Relaxed structures: MgS0.0625Te0.9375/Zn0.25Mg0.75Te on CdTe(001)

Each layer is strained to the substrate's lattice, and an alloy is one quasirandom cell.

Bulk Zn0.25Mg0.75Te, strained in its (001) plane (12 Mg, 16 Te and 4 Zn atoms), relaxed in r2SCAN+rVV10:
32
Lattice="9.232 0 0 0 9.232 0 0 0 12.2677" pbc="T T T"
Zn 0.043 0.025 0.795
Mg 4.569 0.008 0.794
Mg 0.056 4.613 0.775
Mg 4.563 4.611 0.793
Te 7.005 0.012 2.219
Te 6.931 4.611 2.266
Te 2.223 0.001 2.36
Te 2.303 4.618 2.428
Zn 2.282 2.289 3.812
Mg 6.93 2.304 3.807
Zn 2.279 6.945 3.812
Mg 6.934 6.933 3.806
Te 0.077 2.308 5.303
Te 4.527 2.299 5.271
Te 0.085 6.923 5.325
Te 4.519 6.934 5.285
Mg 0.054 0.01 6.889
Mg 4.563 0.006 6.872
Mg 0.06 4.604 6.892
Mg 4.56 4.61 6.872
Te 6.93 4.613 8.398
Te 6.922 9.23 8.383
Te 2.315 0.075 8.513
Te 2.306 4.522 8.542
Zn 2.292 2.279 10.018
Mg 6.932 2.298 9.978
Mg 2.307 6.928 9.997
Mg 6.953 6.928 9.976
Te 0.084 2.229 11.525
Te 4.533 2.307 11.47
Te 4.626 6.925 11.521
Te 0.019 7.017 11.586

A superlattice of the two layers (41 Mg, 2 S, 46 Te and 7 Zn atoms), relaxed in r2SCAN:
96
Lattice="9.232 0 0 0 9.232 0 0 0 37.0624" pbc="T T T"
Mg 0.057 4.621 0.714
Mg 4.554 4.622 0.664
Mg 0.229 9.229 0.885
Mg 4.387 9.229 0.867
Te 6.919 0 2.181
Te 6.91 4.618 2.198
Te 2.321 4.619 2.327
S 2.314 9.23 2.304
Mg 2.314 2.12 3.679
Mg 2.314 7.114 3.683
Mg 6.922 2.295 3.776
Mg 6.922 6.938 3.778
Te 0.027 2.281 5.313
Te 4.593 2.28 5.321
Te 0.027 6.951 5.315
Te 4.593 6.952 5.323
Mg 4.627 0.001 6.939
Mg 9.226 0.001 6.935
Mg 0.015 4.616 6.89
Mg 4.608 4.616 6.892
Te 2.311 0 8.506
Te 6.927 0 8.526
Te 2.311 4.616 8.492
Te 6.927 4.616 8.511
Mg 2.314 2.313 10.081
Mg 6.925 2.295 10.13
Mg 2.314 6.919 10.082
Mg 6.925 6.937 10.131
Te 0.031 2.274 11.69
Te 4.592 2.28 11.704
Te 0.031 6.959 11.692
Te 4.592 6.953 11.705
Mg 0.015 4.616 13.214
Mg 4.603 4.616 13.245
Mg 0.189 0.001 13.341
Mg 4.432 0.001 13.351
S 2.306 0.002 14.718
Te 6.93 0.002 14.709
Te 2.291 4.615 14.812
Te 6.943 4.616 14.799
Mg 2.293 2.091 16.135
Mg 2.291 7.142 16.131
Mg 6.946 2.267 16.331
Mg 6.948 6.967 16.329
Te 4.555 2.271 17.78
Te 0.069 7.05 17.849
Te 4.554 6.963 17.77
Te 0.068 2.192 17.854
Mg 0.07 4.625 19.309
Mg 4.542 4.621 19.314
Zn 0.036 0.006 19.409
Mg 4.585 9.228 19.387
Te 6.923 4.628 20.795
Te 7 9.221 20.83
Te 2.301 4.622 20.994
Te 2.231 9.224 20.959
Zn 2.282 2.295 22.398
Mg 6.933 2.319 22.368
Zn 2.281 6.934 22.426
Mg 6.935 6.914 22.409
Te 0.065 2.315 23.89
Te 4.536 2.305 23.859
Te 0.077 6.916 23.938
Te 4.525 6.925 23.905
Mg 0.043 0.02 25.488
Mg 4.566 0.02 25.476
Mg 0.044 4.594 25.506
Mg 4.556 4.594 25.492
Te 6.919 0.001 27.002
Te 6.921 4.613 27.029
Te 2.307 0.075 27.125
Te 2.295 4.529 27.158
Zn 2.286 2.284 28.645
Mg 6.93 2.291 28.61
Mg 2.296 6.933 28.636
Mg 6.941 6.937 28.611
Te 4.534 2.313 30.109
Te 0.073 2.239 30.167
Te 4.619 6.914 30.172
Te 0.002 7 30.232
Zn 0.036 0.024 31.702
Mg 4.581 0.014 31.701
Mg 0.025 4.606 31.726
Mg 4.585 4.599 31.736
Te 7.003 0.023 33.141
Te 2.225 0.004 33.259
Te 6.925 4.602 33.281
Te 2.299 4.614 33.352
Zn 2.28 2.282 34.741
Zn 2.28 6.952 34.733
Mg 6.94 2.257 34.809
Mg 6.94 6.981 34.773
Te 4.498 2.242 36.245
Te 4.505 6.993 36.23
Te 0.109 2.258 36.293
Te 0.102 6.977 36.278
